Relaxed structures from a DFT study of an adlayer of atomic H on Ru(10-11)

They can include metastable forms and reference structures, such as a clean host or a free molecule. Learned potentials proposed many of the starting structures, and made any amorphous part.

A slab (H21Ru56), relaxed in rev-vdW-DF2 with the first 28 atoms held:
77
Lattice="9.7555 0 0 -4.8777 9.4871 0 0 0 22.5" pbc="T T F"
Ru 3.493 0 6
Ru 8.371 1.355 6
Ru 3.493 2.711 6
Ru -1.385 4.066 6
Ru 3.493 5.421 6
Ru -1.385 6.777 6
Ru 3.493 8.132 6
Ru 0.866 0 6.343
Ru 5.743 1.355 6.343
Ru 0.866 2.711 6.343
Ru 5.744 4.066 6.343
Ru 0.866 5.421 6.343
Ru 5.744 6.777 6.343
Ru 0.866 8.132 6.343
Ru 7.241 0 8.058
Ru 2.363 1.355 8.058
Ru 7.241 2.711 8.058
Ru 2.363 4.066 8.058
Ru -2.515 5.421 8.058
Ru 2.363 6.777 8.058
Ru -2.515 8.132 8.058
Ru 4.614 0 8.401
Ru -0.264 1.355 8.401
Ru 4.614 2.711 8.401
Ru -0.264 4.066 8.401
Ru 4.614 5.421 8.401
Ru -0.264 6.777 8.401
Ru 4.614 8.132 8.401
Ru 1.215 0 10.104
Ru 6.093 1.356 10.104
Ru 1.216 2.711 10.104
Ru 6.093 4.066 10.104
Ru 1.215 5.422 10.104
Ru 6.092 6.777 10.103
Ru 1.215 8.132 10.104
Ru 8.348 0.002 10.472
Ru 3.471 1.358 10.471
Ru 8.348 2.712 10.471
Ru 3.47 4.068 10.472
Ru -1.408 5.423 10.472
Ru 3.47 6.779 10.472
Ru -1.408 8.133 10.472
Ru 5.015 0.003 12.142
Ru 0.137 1.359 12.142
Ru 5.015 2.713 12.143
Ru 0.138 4.069 12.142
Ru 5.015 5.424 12.143
Ru 0.137 6.78 12.143
Ru 5.015 8.135 12.143
Ru 2.365 0.003 12.553
Ru 7.243 1.358 12.553
Ru 2.366 2.714 12.553
Ru 7.243 4.069 12.553
Ru 2.365 5.424 12.553
Ru -2.512 6.78 12.553
Ru 2.366 8.135 12.553
H 0.641 0.001 13.311
H 5.517 1.357 13.311
H 0.639 2.712 13.311
H 5.518 4.068 13.311
H 0.639 5.422 13.31
H 5.517 6.777 13.311
H 0.639 8.133 13.31
H 3.854 0.006 13.473
H 8.733 1.361 13.473
H 3.856 2.717 13.473
H -1.023 4.072 13.473
H 3.854 5.427 13.472
H -1.022 6.782 13.474
H 3.855 8.138 13.472
H 7.377 0.002 13.69
H 2.5 1.356 13.689
H 7.378 2.713 13.69
H 2.5 4.069 13.689
H -2.376 5.422 13.689
H 2.499 6.778 13.69
H -2.378 8.134 13.689

A slab (H21Ru56), relaxed in rev-vdW-DF2 with the first 28 atoms held:
77
Lattice="9.7555 0 0 -4.8777 9.4871 0 0 0 22.5" pbc="T T F"
Ru 3.493 0 6
Ru 8.371 1.355 6
Ru 3.493 2.711 6
Ru -1.385 4.066 6
Ru 3.493 5.421 6
Ru -1.385 6.777 6
Ru 3.493 8.132 6
Ru 0.866 0 6.343
Ru 5.743 1.355 6.343
Ru 0.866 2.711 6.343
Ru 5.744 4.066 6.343
Ru 0.866 5.421 6.343
Ru 5.744 6.777 6.343
Ru 0.866 8.132 6.343
Ru 7.241 0 8.058
Ru 2.363 1.355 8.058
Ru 7.241 2.711 8.058
Ru 2.363 4.066 8.058
Ru -2.515 5.421 8.058
Ru 2.363 6.777 8.058
Ru -2.515 8.132 8.058
Ru 4.614 0 8.401
Ru -0.264 1.355 8.401
Ru 4.614 2.711 8.401
Ru -0.264 4.066 8.401
Ru 4.614 5.421 8.401
Ru -0.264 6.777 8.401
Ru 4.614 8.132 8.401
Ru 6.09 1.35 10.101
Ru 1.211 2.719 10.106
Ru 6.089 4.067 10.098
Ru 1.215 5.416 10.1
Ru 6.085 6.781 10.107
Ru 1.227 8.135 10.135
Ru -3.665 9.484 10.105
Ru 8.345 0.008 10.483
Ru 3.47 1.358 10.472
Ru 8.347 2.71 10.458
Ru 3.467 4.066 10.473
Ru -1.408 5.433 10.454
Ru 3.467 6.77 10.486
Ru -1.398 8.135 10.478
Ru 5.023 0.011 12.136
Ru 0.132 1.36 12.139
Ru 5.006 2.724 12.149
Ru 0.107 4.061 12.121
Ru 0.139 6.776 12.135
Ru 5.024 8.132 12.145
Ru 5.009 5.417 12.152
Ru 2.365 0 12.546
Ru 7.256 1.411 12.534
Ru 7.257 4.077 12.454
Ru 2.347 5.386 12.535
Ru -2.5 6.759 12.549
Ru 2.349 2.708 12.554
Ru 2.399 8.137 12.736
H 0.665 0.004 13.312
H 5.535 1.364 13.311
H 0.623 2.686 13.316
H 5.548 4.067 13.308
H 0.635 5.461 13.315
H 5.542 6.751 13.316
H 0.627 8.134 13.293
H 8.728 1.336 13.472
H 3.843 2.72 13.471
H 3.827 5.389 13.467
H -1.006 6.855 13.466
H 3.912 8.135 13.54
H -1.014 9.478 13.463
H 7.535 2.775 13.634
H -2.202 5.386 13.63
H 7.414 0.088 13.701
H 2.491 1.341 13.689
H 2.457 4.057 13.698
H 2.538 6.696 13.701
H -2.397 8.132 13.68
H 2.15 8.14 14.321

A slab (H21Ru56), relaxed in rev-vdW-DF2 with the first 28 atoms held:
77
Lattice="9.7555 0 0 -4.8777 9.4871 0 0 0 22.5" pbc="T T F"
Ru 3.493 0 6
Ru 8.371 1.355 6
Ru 3.493 2.711 6
Ru -1.385 4.066 6
Ru 3.493 5.421 6
Ru -1.385 6.777 6
Ru 3.493 8.132 6
Ru 0.866 0 6.343
Ru 5.743 1.355 6.343
Ru 0.866 2.711 6.343
Ru 5.744 4.066 6.343
Ru 0.866 5.421 6.343
Ru 5.744 6.777 6.343
Ru 0.866 8.132 6.343
Ru 7.241 0 8.058
Ru 2.363 1.355 8.058
Ru 7.241 2.711 8.058
Ru 2.363 4.066 8.058
Ru -2.515 5.421 8.058
Ru 2.363 6.777 8.058
Ru -2.515 8.132 8.058
Ru 4.614 0 8.401
Ru -0.264 1.355 8.401
Ru 4.614 2.711 8.401
Ru -0.264 4.066 8.401
Ru 4.614 5.421 8.401
Ru -0.264 6.777 8.401
Ru 4.614 8.132 8.401
Ru 1.214 -0.001 10.102
Ru 6.094 1.362 10.102
Ru 1.217 2.715 10.104
Ru 6.107 4.068 10.14
Ru 1.217 5.419 10.104
Ru 6.094 6.774 10.102
Ru 1.214 8.135 10.104
Ru 8.351 0.004 10.472
Ru 3.468 1.358 10.471
Ru 8.343 2.709 10.483
Ru 3.49 4.07 10.46
Ru -1.412 5.429 10.483
Ru 3.471 6.778 10.472
Ru -1.405 8.134 10.472
Ru 0.14 1.359 12.146
Ru 5.007 2.713 12.138
Ru 5.008 5.425 12.141
Ru 0.14 6.779 12.144
Ru 5.009 8.145 12.142
Ru 0.132 9.482 12.141
Ru 0.162 4.07 12.155
Ru 7.241 1.327 12.532
Ru 2.367 2.733 12.493
Ru 2.366 5.406 12.494
Ru -2.514 6.813 12.53
Ru 2.369 0.009 12.551
Ru 2.369 8.131 12.552
Ru 7.276 4.069 12.759
H 0.653 0.005 13.317
H 5.521 1.368 13.307
H 0.659 2.739 13.319
H 5.556 4.067 13.305
H 0.662 5.395 13.321
H 5.52 6.769 13.307
H 0.654 8.132 13.316
H 8.721 1.334 13.47
H 3.84 2.89 13.458
H -0.963 4.069 13.541
H 3.837 5.249 13.459
H -1.036 6.812 13.467
H 3.856 8.145 13.48
H -1.022 9.485 13.478
H 2.535 1.391 13.637
H 2.536 6.747 13.637
H 7.423 2.623 13.715
H -2.325 5.516 13.711
H -2.396 8.14 13.693
H 2.486 9.482 13.694
H 7.054 4.072 14.347

A slab (H21Ru56), relaxed in rev-vdW-DF2 with the first 28 atoms held:
77
Lattice="9.7555 0 0 -4.8777 9.4871 0 0 0 22.5" pbc="T T F"
Ru 3.493 0 6
Ru 8.371 1.355 6
Ru 3.493 2.711 6
Ru -1.385 4.066 6
Ru 3.493 5.421 6
Ru -1.385 6.777 6
Ru 3.493 8.132 6
Ru 0.866 0 6.343
Ru 5.743 1.355 6.343
Ru 0.866 2.711 6.343
Ru 5.744 4.066 6.343
Ru 0.866 5.421 6.343
Ru 5.744 6.777 6.343
Ru 0.866 8.132 6.343
Ru 7.241 0 8.058
Ru 2.363 1.355 8.058
Ru 7.241 2.711 8.058
Ru 2.363 4.066 8.058
Ru -2.515 5.421 8.058
Ru 2.363 6.777 8.058
Ru -2.515 8.132 8.058
Ru 4.614 0 8.401
Ru -0.264 1.355 8.401
Ru 4.614 2.711 8.401
Ru -0.264 4.066 8.401
Ru 4.614 5.421 8.401
Ru -0.264 6.777 8.401
Ru 4.614 8.132 8.401
Ru 6.079 1.336 10.094
Ru 1.226 2.713 10.107
Ru 6.085 4.086 10.094
Ru 1.214 5.42 10.107
Ru 6.094 6.782 10.112
Ru 1.216 8.136 10.106
Ru -3.661 9.48 10.107
Ru 8.356 0.002 10.463
Ru 3.471 1.35 10.483
Ru -1.367 2.713 10.455
Ru 3.473 4.072 10.48
Ru -1.399 5.433 10.479
Ru 3.47 6.774 10.466
Ru -1.409 8.133 10.481
H 6.753 2.702 11.426
Ru 0.142 1.352 12.146
Ru 0.148 4.08 12.147
Ru 4.994 8.135 12.128
Ru 4.987 2.709 12.177
Ru 5.011 5.435 12.155
Ru 0.138 6.783 12.158
Ru 0.132 9.479 12.166
Ru 2.384 8.136 12.464
Ru 7.278 1.312 12.619
Ru 2.365 2.717 12.555
Ru 7.262 4.094 12.613
Ru 2.382 5.444 12.563
Ru -2.526 6.784 12.564
Ru -2.527 9.485 12.56
H 0.622 0.023 13.324
H 5.532 1.339 13.334
H 0.662 2.715 13.315
H 5.532 4.061 13.327
H 0.658 5.451 13.326
H 5.491 6.761 13.325
H 0.668 8.125 13.315
H 8.758 1.39 13.512
H 3.852 2.711 13.511
H -1.01 4.101 13.505
H 3.863 5.375 13.491
H -1.029 6.792 13.474
H -1.039 9.484 13.485
H 2.672 6.829 13.636
H 2.485 1.361 13.69
H 7.404 2.715 13.728
H 2.483 4.069 13.69
H -2.398 5.418 13.744
H -2.4 8.131 13.701
H 2.656 9.437 13.69

A slab (H22Ru56), relaxed in rev-vdW-DF2 with the first 28 atoms held:
78
Lattice="9.7555 0 0 -4.8777 9.4871 0 0 0 22.5" pbc="T T F"
Ru 3.493 0 6
Ru 8.371 1.355 6
Ru 3.493 2.711 6
Ru -1.385 4.066 6
Ru 3.493 5.421 6
Ru -1.385 6.777 6
Ru 3.493 8.132 6
Ru 0.866 0 6.343
Ru 5.743 1.355 6.343
Ru 0.866 2.711 6.343
Ru 5.744 4.066 6.343
Ru 0.866 5.421 6.343
Ru 5.744 6.777 6.343
Ru 0.866 8.132 6.343
Ru 7.241 0 8.058
Ru 2.363 1.355 8.058
Ru 7.241 2.711 8.058
Ru 2.363 4.066 8.058
Ru -2.515 5.421 8.058
Ru 2.363 6.777 8.058
Ru -2.515 8.132 8.058
Ru 4.614 0 8.401
Ru -0.264 1.355 8.401
Ru 4.614 2.711 8.401
Ru -0.264 4.066 8.401
Ru 4.614 5.421 8.401
Ru -0.264 6.777 8.401
Ru 4.614 8.132 8.401
Ru 6.096 1.352 10.099
Ru 1.215 2.712 10.102
Ru 6.092 4.065 10.101
Ru 1.219 5.426 10.099
Ru 6.092 6.779 10.105
Ru 1.228 8.133 10.136
Ru -3.663 9.486 10.105
Ru 8.347 0.009 10.479
Ru 3.472 1.354 10.467
Ru 8.351 2.715 10.468
Ru 3.472 4.067 10.468
Ru -1.406 5.425 10.465
Ru 3.469 6.772 10.48
Ru -1.397 8.134 10.476
Ru 5.022 0.005 12.136
Ru 0.137 1.361 12.139
Ru 5.013 2.721 12.136
Ru 0.136 4.062 12.136
Ru 5.016 5.42 12.141
Ru 0.144 6.776 12.135
Ru 5.02 8.136 12.144
Ru 2.369 0.004 12.548
Ru 7.246 1.391 12.528
Ru 2.369 5.391 12.529
Ru -2.508 6.778 12.545
Ru 2.37 2.705 12.551
Ru 7.249 4.077 12.551
Ru 2.405 8.135 12.744
H 0.653 0.007 13.311
H 5.538 1.34 13.307
H 0.645 2.712 13.311
H 5.524 4.068 13.313
H 0.663 5.44 13.308
H 5.53 6.772 13.308
H 0.629 8.134 13.296
H 8.725 1.391 13.467
H 3.859 2.716 13.472
H -1.018 4.071 13.473
H 3.847 5.397 13.469
H -1.011 6.807 13.464
H 3.919 8.137 13.548
H -1.011 9.468 13.465
H 7.43 0.091 13.705
H 2.503 1.351 13.691
H 7.361 2.723 13.69
H 2.483 4.057 13.692
H -2.373 5.432 13.69
H 2.55 6.69 13.706
H -2.389 8.132 13.684
H 2.151 8.133 14.329

A slab (H22Ru56), relaxed in rev-vdW-DF2 with the first 28 atoms held:
78
Lattice="9.7555 0 0 -4.8777 9.4871 0 0 0 22.5" pbc="T T F"
Ru 3.493 0 6
Ru 8.371 1.355 6
Ru 3.493 2.711 6
Ru -1.385 4.066 6
Ru 3.493 5.421 6
Ru -1.385 6.777 6
Ru 3.493 8.132 6
Ru 0.866 0 6.343
Ru 5.743 1.355 6.343
Ru 0.866 2.711 6.343
Ru 5.744 4.066 6.343
Ru 0.866 5.421 6.343
Ru 5.744 6.777 6.343
Ru 0.866 8.132 6.343
Ru 7.241 0 8.058
Ru 2.363 1.355 8.058
Ru 7.241 2.711 8.058
Ru 2.363 4.066 8.058
Ru -2.515 5.421 8.058
Ru 2.363 6.777 8.058
Ru -2.515 8.132 8.058
Ru 4.614 0 8.401
Ru -0.264 1.355 8.401
Ru 4.614 2.711 8.401
Ru -0.264 4.066 8.401
Ru 4.614 5.421 8.401
Ru -0.264 6.777 8.401
Ru 4.614 8.132 8.401
Ru 1.219 0.001 10.104
Ru 6.096 1.354 10.108
Ru 1.219 2.714 10.109
Ru 6.097 4.067 10.104
Ru 1.208 5.4 10.094
Ru 6.104 6.777 10.108
Ru 1.207 8.155 10.094
Ru 8.357 0.009 10.474
Ru 3.471 1.358 10.476
Ru 8.349 2.712 10.475
Ru 3.479 4.061 10.474
Ru -1.406 5.418 10.477
Ru 3.511 6.778 10.453
Ru -1.406 8.139 10.477
H 1.873 6.781 11.411
Ru 0.142 1.357 12.147
Ru 5.019 2.713 12.147
Ru 5.021 5.418 12.146
Ru 5.021 8.14 12.146
Ru 5.015 0.012 12.154
Ru 0.138 4.06 12.153
Ru 0.107 6.779 12.176
Ru 2.37 0.003 12.555
Ru 7.248 1.359 12.56
Ru 2.37 2.713 12.561
Ru 7.248 4.067 12.554
Ru 2.387 5.396 12.615
Ru -2.51 6.78 12.557
Ru 2.387 8.163 12.616
H 0.65 0.006 13.318
H 5.514 1.363 13.319
H 0.637 2.705 13.319
H 5.527 4.062 13.318
H 0.643 5.425 13.326
H 5.528 6.777 13.313
H 0.642 8.131 13.326
H 3.856 0.007 13.484
H 8.743 1.367 13.475
H 3.865 2.71 13.476
H -1.022 4.069 13.483
H 3.873 5.405 13.508
H -1.023 6.781 13.514
H 3.873 8.159 13.508
H 7.361 0.005 13.748
H 2.498 1.356 13.696
H 7.375 2.712 13.696
H 2.485 4.064 13.747
H -2.389 5.416 13.692
H 2.531 6.777 13.734
H -2.388 8.139 13.694

A slab (H22Ru56), relaxed in rev-vdW-DF2 with the first 28 atoms held:
78
Lattice="9.7555 0 0 -4.8777 9.4871 0 0 0 22.5" pbc="T T F"
Ru 3.493 0 6
Ru 8.371 1.355 6
Ru 3.493 2.711 6
Ru -1.385 4.066 6
Ru 3.493 5.421 6
Ru -1.385 6.777 6
Ru 3.493 8.132 6
Ru 0.866 0 6.343
Ru 5.743 1.355 6.343
Ru 0.866 2.711 6.343
Ru 5.744 4.066 6.343
Ru 0.866 5.421 6.343
Ru 5.744 6.777 6.343
Ru 0.866 8.132 6.343
Ru 7.241 0 8.058
Ru 2.363 1.355 8.058
Ru 7.241 2.711 8.058
Ru 2.363 4.066 8.058
Ru -2.515 5.421 8.058
Ru 2.363 6.777 8.058
Ru -2.515 8.132 8.058
Ru 4.614 0 8.401
Ru -0.264 1.355 8.401
Ru 4.614 2.711 8.401
Ru -0.264 4.066 8.401
Ru 4.614 5.421 8.401
Ru -0.264 6.777 8.401
Ru 4.614 8.132 8.401
Ru 1.223 0.002 10.119
Ru 6.093 1.355 10.104
Ru 1.217 2.708 10.101
Ru 6.094 4.07 10.101
Ru 1.215 5.422 10.104
Ru 6.101 6.776 10.119
Ru 1.212 8.132 10.108
Ru 8.355 0.002 10.469
Ru 3.473 1.37 10.47
Ru 8.346 2.71 10.472
Ru 3.469 4.072 10.47
Ru -1.405 5.411 10.471
Ru 3.478 6.779 10.468
Ru -1.415 8.134 10.491
Ru 5.022 0 12.138
Ru 0.138 1.361 12.141
Ru 5.01 2.711 12.138
Ru 0.132 4.07 12.139
Ru 5.015 5.421 12.141
Ru 0.144 6.781 12.138
Ru 5.01 8.134 12.129
Ru 7.245 1.357 12.548
Ru 2.367 2.732 12.538
Ru 7.244 4.051 12.539
Ru 2.368 5.424 12.547
Ru 2.372 8.134 12.549
Ru -2.485 6.789 12.614
Ru -2.486 9.48 12.615
H 5.516 1.362 13.309
H 0.654 2.694 13.313
H 5.532 4.085 13.313
H 0.64 5.417 13.308
H 5.54 6.793 13.29
H 0.686 8.132 13.312
H -4.216 9.474 13.29
H 8.741 1.345 13.471
H 3.855 2.726 13.472
H -1.023 4.062 13.473
H 3.863 5.442 13.472
H -1.021 6.904 13.497
H 3.875 8.136 13.47
H -1.021 9.367 13.497
H 2.535 1.357 13.671
H 7.378 2.706 13.687
H 2.502 4.074 13.686
H -2.347 5.423 13.673
H 2.508 6.782 13.685
H 2.508 9.483 13.685
H -2.626 7.154 14.172
H -2.63 9.128 14.176

A slab (H22Ru56), relaxed in rev-vdW-DF2 with the first 28 atoms held:
78
Lattice="9.7555 0 0 -4.8777 9.4871 0 0 0 22.5" pbc="T T F"
Ru 3.493 0 6
Ru 8.371 1.355 6
Ru 3.493 2.711 6
Ru -1.385 4.066 6
Ru 3.493 5.421 6
Ru -1.385 6.777 6
Ru 3.493 8.132 6
Ru 0.866 0 6.343
Ru 5.743 1.355 6.343
Ru 0.866 2.711 6.343
Ru 5.744 4.066 6.343
Ru 0.866 5.421 6.343
Ru 5.744 6.777 6.343
Ru 0.866 8.132 6.343
Ru 7.241 0 8.058
Ru 2.363 1.355 8.058
Ru 7.241 2.711 8.058
Ru 2.363 4.066 8.058
Ru -2.515 5.421 8.058
Ru 2.363 6.777 8.058
Ru -2.515 8.132 8.058
Ru 4.614 0 8.401
Ru -0.264 1.355 8.401
Ru 4.614 2.711 8.401
Ru -0.264 4.066 8.401
Ru 4.614 5.421 8.401
Ru -0.264 6.777 8.401
Ru 4.614 8.132 8.401
Ru 6.098 1.357 10.097
Ru 1.217 2.716 10.103
Ru 6.107 4.067 10.136
Ru 1.221 5.425 10.1
Ru 6.093 6.776 10.104
Ru 1.227 8.135 10.135
Ru -3.664 9.484 10.104
Ru 8.351 0.011 10.475
Ru 3.471 1.355 10.468
Ru 8.347 2.711 10.476
Ru 3.492 4.067 10.457
Ru -1.411 5.431 10.476
Ru 3.47 6.774 10.476
Ru -1.394 8.134 10.476
Ru 0.141 1.361 12.141
Ru 5.007 2.721 12.133
Ru 0.159 4.062 12.146
Ru 5.008 5.419 12.137
Ru 0.148 6.775 12.137
Ru 5.014 8.146 12.144
Ru 0.142 9.483 12.135
Ru 2.374 0.009 12.545
Ru 7.246 1.359 12.509
Ru 2.372 2.727 12.489
Ru 2.369 5.375 12.474
Ru -2.511 6.809 12.523
Ru 7.283 4.077 12.769
Ru 2.407 8.128 12.76
H 0.67 0.012 13.315
H 5.542 1.355 13.301
H 0.665 2.74 13.316
H 5.56 4.068 13.309
H 0.673 5.409 13.313
H 5.535 6.763 13.302
H 0.637 8.132 13.305
H 8.716 1.361 13.465
H 3.848 2.886 13.457
H -0.956 4.071 13.547
H 3.835 5.227 13.454
H -1.023 6.83 13.458
H -1.007 9.461 13.471
H 2.545 1.382 13.636
H 3.92 8.145 13.561
H 7.41 0.082 13.716
H 7.417 2.627 13.719
H -2.316 5.525 13.717
H 2.604 6.663 13.656
H -2.402 8.134 13.686
H 2.151 8.101 14.342
H 7.055 4.08 14.356
